Relaxed surfaces of Hf6IrN4 (Cmcm)

Miller indices refer to the conventional cell with roughly a = 3.3 Å, b = 11.0 Å, c = 17.1 Å. A slab's termination, or an adsorbate's site, needn't be the most stable one. Unless it was free, the lattice is the bulk crystal's, which may come from another functional.

A (130) slab with OH added as an adsorbate (1 H, 48 Hf, 8 Ir, 32 N and 1 O atoms), relaxed in r2SCAN with the first 45 atoms held:
90
Lattice="7.3297 0 0 0 17.0204 0 0 0 24.7656" pbc="T T F"
Ir 1.418 12.765 6.35
Hf 3.97 12.765 6.467
Hf 6.639 11.05 6.637
Hf 6.639 14.48 6.637
N 4.438 10.554 6.861
N 4.438 14.976 6.861
Hf 2.345 9.967 7.233
Hf 2.345 15.563 7.233
N 0.087 9.163 7.33
N 0.087 16.367 7.33
Hf 5.216 8.577 7.7
Hf 5.216 16.954 7.7
N 2.997 0.576 7.757
N 2.997 7.934 7.757
Hf 0.734 1.289 8.043
Hf 0.734 7.222 8.043
N 5.943 2.021 8.096
N 5.943 6.489 8.096
Hf 3.721 2.555 8.365
Hf 6.416 4.255 8.367
Hf 3.721 5.955 8.365
Ir 1.695 4.255 8.596
Ir 6.545 12.765 8.554
Hf 1.829 12.765 8.866
Hf 4.496 11.187 9.135
Hf 4.496 14.343 9.135
N 2.296 10.54 9.262
N 2.296 14.991 9.262
Hf 0.09 9.972 9.579
Hf 0.09 15.559 9.579
N 5.231 9.151 9.717
N 5.231 16.38 9.717
N 0.812 0.652 10.049
N 0.812 7.858 10.049
Hf 3.036 8.546 10.013
Hf 3.036 16.985 10.013
Hf 5.929 1.397 10.395
Hf 5.929 7.113 10.395
N 3.787 2.057 10.466
N 3.787 6.453 10.466
Hf 1.609 2.621 10.774
Hf 1.609 5.889 10.774
Ir 6.872 4.255 10.92
Hf 4.265 4.255 10.991
Ir 4.313 12.765 11.346
Hf 6.924 12.765 11.322
Hf 2.242 11.127 11.491
Hf 2.242 14.404 11.491
N 0.077 10.565 11.832
N 0.077 14.966 11.831
Hf 5.268 9.911 11.874
Hf 5.268 15.62 11.874
N 3.049 9.163 12.216
N 3.049 16.368 12.217
Hf 0.821 0.029 12.251
Hf 0.82 8.481 12.252
N 5.954 0.638 12.548
N 5.954 7.872 12.548
Hf 3.763 1.461 12.682
Hf 3.762 7.05 12.682
N 1.561 2.029 13.005
N 1.56 6.481 13.006
Hf 6.693 2.676 13.129
Hf 6.693 5.835 13.129
Hf 2.03 4.255 13.403
Ir 2.205 12.765 13.641
Ir 4.646 4.255 13.707
Hf 4.8 12.766 13.905
Hf 0.135 11.101 13.979
Hf 0.135 14.43 13.977
N 5.229 10.492 14.137
N 5.229 15.039 14.138
Hf 3.127 9.806 14.218
Hf 3.127 15.726 14.219
N 0.854 9.101 14.505
N 0.855 16.43 14.505
Hf 5.971 0.077 14.561
Hf 5.969 8.433 14.561
N 3.768 0.654 14.934
N 3.767 7.857 14.933
Hf 1.514 1.452 15.029
Hf 1.514 7.06 15.029
O 6.578 12.764 15.28
N 6.75 2.044 15.408
N 6.75 6.466 15.407
Hf 4.545 2.542 15.627
Hf 4.544 5.968 15.626
Hf 7.218 4.255 15.8
Ir 2.438 4.254 15.919
H 6.675 12.768 16.238

A (130) slab with N added as an adsorbate (48 Hf, 8 Ir and 33 N atoms), relaxed in r2SCAN with the first 45 atoms held:
89
Lattice="7.3297 0 0 0 17.0204 0 0 0 24.7656" pbc="T T F"
Ir 1.418 12.765 6.35
Hf 3.97 12.765 6.467
Hf 6.639 11.05 6.637
Hf 6.639 14.48 6.637
N 4.438 10.554 6.861
N 4.438 14.976 6.861
Hf 2.345 9.967 7.233
Hf 2.345 15.563 7.233
N 0.087 9.163 7.33
N 0.087 16.367 7.33
Hf 5.216 8.577 7.7
Hf 5.216 16.954 7.7
N 2.997 0.576 7.757
N 2.997 7.934 7.757
Hf 0.734 1.289 8.043
Hf 0.734 7.222 8.043
N 5.943 2.021 8.096
N 5.943 6.489 8.096
Hf 3.721 2.555 8.365
Hf 6.416 4.255 8.367
Hf 3.721 5.955 8.365
Ir 1.695 4.255 8.596
Ir 6.545 12.765 8.554
Hf 1.829 12.765 8.866
Hf 4.496 11.187 9.135
Hf 4.496 14.343 9.135
N 2.296 10.54 9.262
N 2.296 14.991 9.262
Hf 0.09 9.972 9.579
Hf 0.09 15.559 9.579
N 5.231 9.151 9.717
N 5.231 16.38 9.717
N 0.812 0.652 10.049
N 0.812 7.858 10.049
Hf 3.036 8.546 10.013
Hf 3.036 16.985 10.013
Hf 5.929 1.397 10.395
Hf 5.929 7.113 10.395
N 3.787 2.057 10.466
N 3.787 6.453 10.466
Hf 1.609 2.621 10.774
Hf 1.609 5.889 10.774
Ir 6.872 4.255 10.92
Hf 4.265 4.255 10.991
Ir 4.313 12.765 11.346
Hf 6.923 12.765 11.273
Hf 2.248 11.127 11.49
Hf 2.248 14.404 11.49
N 0.071 10.567 11.801
N 0.071 14.964 11.801
Hf 5.264 9.903 11.869
Hf 5.264 15.627 11.869
N 3.054 9.168 12.217
N 3.054 16.362 12.217
Hf 0.828 0.038 12.256
Hf 0.828 8.472 12.256
N 5.961 0.649 12.563
N 5.961 7.861 12.563
Hf 3.775 1.457 12.684
Hf 3.775 7.054 12.684
N 1.58 2.032 13.023
N 1.58 6.478 13.023
Hf 6.703 2.679 13.141
Hf 6.703 5.831 13.141
Hf 2.052 4.255 13.42
Ir 4.654 4.255 13.629
Ir 2.161 12.765 13.676
Hf 0.145 11.066 13.898
Hf 4.769 12.765 13.895
Hf 0.145 14.465 13.898
Hf 3.127 9.804 14.221
N 5.246 10.525 14.181
N 5.245 15.005 14.181
Hf 3.127 15.726 14.221
N 0.866 9.08 14.507
N 0.866 16.451 14.507
Hf 5.965 0.063 14.57
Hf 5.966 8.447 14.57
N 3.78 0.666 14.931
N 3.78 7.844 14.931
Hf 1.562 1.443 15.036
Hf 1.562 7.067 15.037
N 6.758 2.026 15.337
N 6.758 6.484 15.337
Hf 4.618 2.646 15.724
Hf 4.618 5.864 15.724
Ir 2.363 4.256 15.932
Hf 7.17 4.255 15.871
N 5.323 4.255 16.813

A (130) slab with N added as an adsorbate (48 Hf, 8 Ir and 33 N atoms), relaxed in r2SCAN with the first 45 atoms held:
89
Lattice="7.3297 0 0 0 17.0204 0 0 0 24.7656" pbc="T T F"
Ir 1.418 12.765 6.35
Hf 3.97 12.765 6.467
Hf 6.639 11.05 6.637
Hf 6.639 14.48 6.637
N 4.438 10.554 6.861
N 4.438 14.976 6.861
Hf 2.345 9.967 7.233
Hf 2.345 15.563 7.233
N 0.087 9.163 7.33
N 0.087 16.367 7.33
Hf 5.216 8.577 7.7
Hf 5.216 16.954 7.7
N 2.997 0.576 7.757
N 2.997 7.934 7.757
Hf 0.734 1.289 8.043
Hf 0.734 7.222 8.043
N 5.943 2.021 8.096
N 5.943 6.489 8.096
Hf 3.721 2.555 8.365
Hf 6.416 4.255 8.367
Hf 3.721 5.955 8.365
Ir 1.695 4.255 8.596
Ir 6.545 12.765 8.554
Hf 1.829 12.765 8.866
Hf 4.496 11.187 9.135
Hf 4.496 14.343 9.135
N 2.296 10.54 9.262
N 2.296 14.991 9.262
Hf 0.09 9.972 9.579
Hf 0.09 15.559 9.579
N 5.231 9.151 9.717
N 5.231 16.38 9.717
N 0.812 0.652 10.049
N 0.812 7.858 10.049
Hf 3.036 8.546 10.013
Hf 3.036 16.985 10.013
Hf 5.929 1.397 10.395
Hf 5.929 7.113 10.395
N 3.787 2.057 10.466
N 3.787 6.453 10.466
Hf 1.609 2.621 10.774
Hf 1.609 5.889 10.774
Ir 6.872 4.255 10.92
Hf 4.265 4.255 10.991
Ir 4.313 12.765 11.346
Hf 6.927 12.765 11.243
Hf 2.238 11.135 11.5
Hf 2.238 14.395 11.5
N 0.065 10.563 11.815
N 0.065 14.968 11.815
Hf 5.26 9.912 11.883
Hf 5.26 15.619 11.883
N 3.028 9.158 12.222
N 3.028 16.373 12.222
Hf 0.806 0.021 12.257
Hf 0.806 8.489 12.257
N 5.943 0.648 12.547
N 5.943 7.863 12.547
Hf 3.751 1.465 12.685
Hf 3.751 7.045 12.685
N 1.551 2.03 13.007
N 1.551 6.48 13.007
Hf 6.689 2.679 13.131
Hf 6.689 5.831 13.131
Hf 2.024 4.255 13.401
Ir 2.208 12.765 13.636
Ir 4.638 4.255 13.706
Hf 0.095 11.129 14.015
Hf 4.787 12.765 14.004
Hf 0.095 14.401 14.015
N 5.191 10.429 14.089
N 5.191 15.101 14.089
Hf 3.1 9.778 14.226
Hf 3.1 15.753 14.226
N 0.842 9.08 14.525
N 0.842 16.45 14.525
Hf 5.958 0.094 14.563
Hf 5.958 8.416 14.563
N 3.759 0.668 14.936
N 3.759 7.842 14.936
N 6.602 12.765 14.932
Hf 1.5 1.463 15.038
Hf 1.5 7.047 15.038
N 6.735 2.056 15.413
N 6.735 6.454 15.413
Hf 4.532 2.555 15.635
Hf 4.532 5.955 15.635
Hf 7.206 4.255 15.807
Ir 2.422 4.255 15.92

A (130) slab (60 Hf, 10 Ir and 40 N atoms), relaxed in r2SCAN:
110
Lattice="7.3297 0 0 0 17.0204 0 0 0 27.1924" pbc="T T F"
Ir 1.391 12.765 7.571
Hf 3.938 12.765 7.706
Hf 6.61 11.055 7.906
Hf 6.61 14.476 7.906
N 4.42 10.545 8.085
N 4.42 14.985 8.085
Hf 2.319 9.942 8.465
Hf 2.319 15.588 8.465
N 0.076 9.154 8.573
N 0.076 16.377 8.573
N 2.982 0.599 8.973
N 2.982 7.911 8.973
Hf 5.204 8.559 8.95
Hf 5.204 16.971 8.95
Hf 0.715 1.292 9.313
Hf 0.715 7.219 9.313
N 5.931 2.034 9.364
N 5.931 6.477 9.364
Hf 3.703 2.547 9.608
Hf 3.703 5.963 9.608
Hf 6.403 4.255 9.703
Ir 6.5 12.765 9.845
Ir 1.69 4.255 9.866
Hf 1.806 12.765 10.08
Hf 4.46 11.146 10.348
Hf 4.46 14.384 10.348
N 2.256 10.535 10.5
N 2.256 14.995 10.5
Hf 0.071 9.937 10.806
Hf 0.071 15.594 10.806
N 5.224 9.159 11.016
N 5.224 16.372 11.016
Hf 3.022 8.522 11.217
Hf 3.022 17.008 11.217
N 0.8 0.642 11.38
N 0.8 7.869 11.38
Hf 5.916 1.393 11.616
Hf 5.916 7.118 11.616
N 3.775 2.046 11.783
N 3.775 6.465 11.783
Hf 1.58 2.628 12.033
Hf 1.58 5.882 12.033
Hf 4.213 4.255 12.177
Ir 6.816 4.255 12.3
Ir 4.316 12.765 12.444
Hf 6.941 12.765 12.534
Hf 2.251 11.099 12.715
Hf 2.251 14.431 12.715
N 0.074 10.549 12.979
N 0.074 14.982 12.979
Hf 5.259 9.901 13.193
Hf 5.259 15.629 13.193
N 3.055 9.164 13.417
N 3.055 16.367 13.417
Hf 0.847 0 13.596
Hf 0.847 8.51 13.596
N 5.969 0.653 13.776
N 5.969 7.857 13.776
Hf 3.765 1.391 13.999
Hf 3.765 7.119 13.999
N 1.62 2.039 14.214
N 1.62 6.472 14.214
Hf 6.773 2.589 14.477
Hf 6.773 5.921 14.477
Hf 2.083 4.255 14.658
Ir 4.708 4.255 14.748
Ir 2.208 12.765 14.893
Hf 4.811 12.765 15.016
Hf 0.114 11.138 15.16
Hf 0.114 14.393 15.16
N 5.249 10.556 15.41
N 5.249 14.975 15.41
Hf 3.108 9.903 15.577
Hf 3.108 15.628 15.577
N 0.895 9.152 15.812
N 0.895 16.379 15.812
Hf 6.002 0.012 15.976
Hf 6.002 8.498 15.976
N 3.8 0.649 16.176
N 3.8 7.861 16.176
Hf 1.624 1.427 16.386
Hf 1.624 7.084 16.386
N 6.768 2.025 16.692
N 6.768 6.485 16.692
Hf 4.564 2.636 16.845
Hf 4.564 5.874 16.845
Hf 7.218 4.255 17.113
Ir 2.524 4.255 17.347
Ir 0.004 12.765 17.327
Hf 2.621 12.765 17.489
Hf 5.321 11.057 17.584
Hf 5.321 14.473 17.584
N 3.093 10.544 17.829
N 3.093 14.987 17.829
Hf 0.979 9.802 17.88
Hf 0.979 15.729 17.88
Hf 3.82 0.049 18.242
Hf 3.82 8.461 18.242
N 6.042 9.109 18.219
N 6.042 16.421 18.219
N 1.618 0.643 18.62
N 1.618 7.867 18.62
Hf 6.705 1.432 18.728
Hf 6.705 7.078 18.728
N 4.604 2.035 19.108
N 4.604 6.475 19.108
Hf 2.415 2.545 19.287
Hf 2.415 5.966 19.287
Hf 5.086 4.255 19.486
Ir 0.303 4.255 19.622

A (130) slab (60 Hf, 10 Ir and 40 N atoms), relaxed in r2SCAN with the first 40 atoms held:
110
Lattice="7.3297 0 0 0 17.0204 0 0 0 27.0341" pbc="T T F"
N 0.797 0.647 11.377
N 0.797 7.863 11.377
Hf 5.933 1.376 11.598
Hf 5.933 7.134 11.598
N 3.784 2.017 11.86
N 3.784 6.493 11.86
Hf 1.592 2.584 12.084
Hf 1.592 5.927 12.084
Hf 4.226 4.255 12.253
Ir 6.847 4.255 12.412
Ir 4.338 12.765 12.354
Hf 6.959 12.765 12.512
Hf 2.263 11.094 12.682
Hf 2.263 14.437 12.682
N 0.071 10.527 12.905
N 0.071 15.003 12.905
Hf 5.252 9.887 13.167
Hf 5.252 15.644 13.167
N 3.058 9.157 13.389
N 3.058 16.373 13.389
Hf 0.847 0 13.596
Hf 0.847 8.51 13.596
N 5.966 0.647 13.803
N 5.966 7.863 13.803
Hf 3.772 1.376 14.025
Hf 3.772 7.134 14.025
N 1.623 2.017 14.287
N 1.623 6.493 14.287
Hf 6.761 2.584 14.511
Hf 6.761 5.927 14.511
Hf 2.065 4.255 14.68
Ir 4.686 4.255 14.839
Ir 2.177 12.765 14.781
Hf 4.798 12.765 14.939
Hf 0.102 11.094 15.108
Hf 0.102 14.437 15.108
N 5.24 10.527 15.332
N 5.24 15.003 15.332
Hf 3.091 9.887 15.594
Hf 3.091 15.644 15.594
Ir 1.394 12.765 7.536
Hf 3.938 12.765 7.663
Ir 4.57 4.255 7.752
Hf 6.619 11.057 7.876
Hf 6.619 14.473 7.876
N 4.427 10.54 8.04
N 4.427 14.99 8.04
Hf 2.323 9.929 8.43
Hf 2.323 15.601 8.43
N 0.086 9.144 8.542
N 0.086 16.387 8.542
Hf 5.221 8.572 8.919
Hf 5.221 16.958 8.919
N 2.992 0.606 8.983
N 2.992 7.904 8.983
Hf 0.749 1.291 9.312
Hf 0.749 7.219 9.312
N 5.99 1.935 9.47
Hf 3.737 2.625 9.475
Hf 3.737 5.886 9.475
N 5.99 6.575 9.47
Hf 6.377 4.255 9.64
Ir 6.493 12.765 9.826
Ir 1.652 4.255 9.972
Hf 1.804 12.765 10.039
Hf 4.453 11.135 10.302
Hf 4.453 14.396 10.302
N 2.263 10.527 10.461
N 2.263 15.003 10.461
Hf 0.089 9.932 10.77
Hf 0.089 15.599 10.77
N 5.234 9.154 10.977
N 5.234 16.377 10.977
Hf 3.041 0.003 11.205
Hf 3.041 8.507 11.205
N 0.888 9.15 15.808
N 0.888 16.38 15.808
Hf 5.996 8.512 15.977
Hf 5.996 17.018 15.977
N 3.804 0.645 16.181
N 3.804 7.865 16.181
Hf 1.629 1.411 16.435
Hf 1.629 7.099 16.435
N 6.788 2 16.7
N 6.788 6.51 16.7
Hf 4.608 2.603 16.887
Hf 4.608 5.907 16.887
Ir 2.551 4.255 17.339
Hf 7.242 4.255 17.266
Ir 7.321 12.765 17.259
Hf 2.594 12.765 17.414
Hf 5.292 11.074 17.519
Hf 5.292 14.456 17.519
N 3.073 10.571 17.805
N 3.073 14.96 17.805
Hf 0.963 9.828 17.872
Hf 0.963 15.702 17.872
N 6.02 9.155 18.206
N 6.02 16.376 18.206
Hf 3.79 0.033 18.258
Hf 3.79 8.478 18.258
N 1.58 0.629 18.68
Hf 6.701 1.336 18.707
Hf 6.701 7.174 18.707
N 1.58 7.882 18.68
N 4.584 2.002 19.157
N 4.584 6.508 19.157
Hf 2.491 2.561 19.262
Hf 2.491 5.95 19.262
Hf 5.134 4.255 19.423

A (013) slab (60 Hf, 10 Ir and 40 N atoms), relaxed in r2SCAN:
110
Lattice="3.2495 0 0 0 36.9934 0 0 0 27.7002" pbc="T T F"
N 0 35.016 7.659
N 0 29.269 7.869
Hf 1.625 4.445 8.416
Hf 1.625 8.37 8.393
Ir 0 22.828 8.523
Hf 1.625 35.918 8.517
N 0 9.916 8.57
Hf 0 27.403 8.611
Hf 0 33.247 8.639
Hf 0 1.807 8.729
Hf 1.625 30.237 8.672
N 0 13.06 8.818
Hf 1.625 11.435 8.934
Hf 1.625 14.614 9.104
N 0 16.215 9.092
Ir 0 6.338 9.165
N 0 19.311 9.197
Hf 1.625 17.766 9.301
Hf 1.625 20.869 9.304
Hf 1.625 24.631 9.41
N 1.625 2.799 9.922
N 0 31.296 10.018
N 1.625 34.179 9.976
N 0 36.958 9.989
Ir 1.625 27.755 10.652
Hf 0 9.223 10.857
Hf 0 12.993 11.094
Hf 1.625 1.009 11.213
Hf 0 3.794 11.182
N 1.625 14.566 11.245
Hf 1.625 32.267 11.153
Hf 1.625 6.587 11.289
Hf 0 35.156 11.308
Hf 0 16.096 11.431
N 1.625 17.76 11.39
Hf 0 19.414 11.523
N 1.625 21.043 11.466
Hf 0 22.7 11.499
N 1.625 24.261 11.595
Hf 0 25.895 11.734
Hf 0 29.625 11.675
Ir 1.625 11.017 11.906
N 0 2.009 12.54
N 0 7.655 12.527
N 1.625 36.143 12.524
N 1.625 4.78 12.576
Ir 0 32.737 13.217
Hf 1.625 14.059 13.479
Hf 1.625 17.847 13.61
Hf 0 0.174 13.718
N 0 22.665 13.734
Hf 1.625 8.602 13.796
N 0 19.429 13.786
Hf 1.625 21 13.76
Hf 1.625 3.009 13.904
Hf 0 5.805 13.85
Hf 1.625 24.302 13.85
Hf 1.625 27.604 13.94
N 0 29.175 13.914
Hf 0 11.436 13.982
N 0 25.939 13.966
Hf 1.625 30.757 14.09
Hf 1.625 34.546 14.222
Ir 0 15.867 14.483
N 1.625 6.831 15.125
N 0 3.956 15.174
N 0 9.602 15.16
N 1.625 12.461 15.176
Ir 1.625 0.594 15.794
Hf 0 18.979 16.025
Hf 0 22.709 15.966
N 1.625 24.343 16.106
Hf 0 25.904 16.201
N 1.625 27.561 16.234
Hf 0 29.19 16.177
N 1.625 30.844 16.31
Hf 0 32.508 16.27
Hf 1.625 5.024 16.411
Hf 0 13.448 16.392
Hf 0 7.817 16.518
Hf 1.625 10.602 16.487
Hf 1.625 16.337 16.547
N 1.625 34.038 16.455
Hf 0 35.611 16.607
Hf 0 2.388 16.843
Ir 1.625 20.85 17.049
N 0 11.646 17.711
N 1.625 14.426 17.724
N 0 17.308 17.682
N 1.625 8.812 17.778
Hf 1.625 23.973 18.29
Hf 1.625 27.735 18.396
Hf 1.625 30.838 18.399
Ir 0 5.273 18.535
N 0 29.293 18.503
N 0 32.389 18.609
Hf 1.625 33.99 18.596
Hf 1.625 0.176 18.766
N 0 35.544 18.882
Hf 0 9.804 18.971
Hf 1.625 18.367 19.028
N 0 1.694 19.13
Hf 0 15.357 19.062
Hf 0 21.201 19.089
Hf 1.625 12.686 19.183
Ir 0 25.776 19.177
Hf 1.625 3.24 19.307
Hf 1.625 7.165 19.284
N 0 19.335 19.832
N 0 13.588 20.041
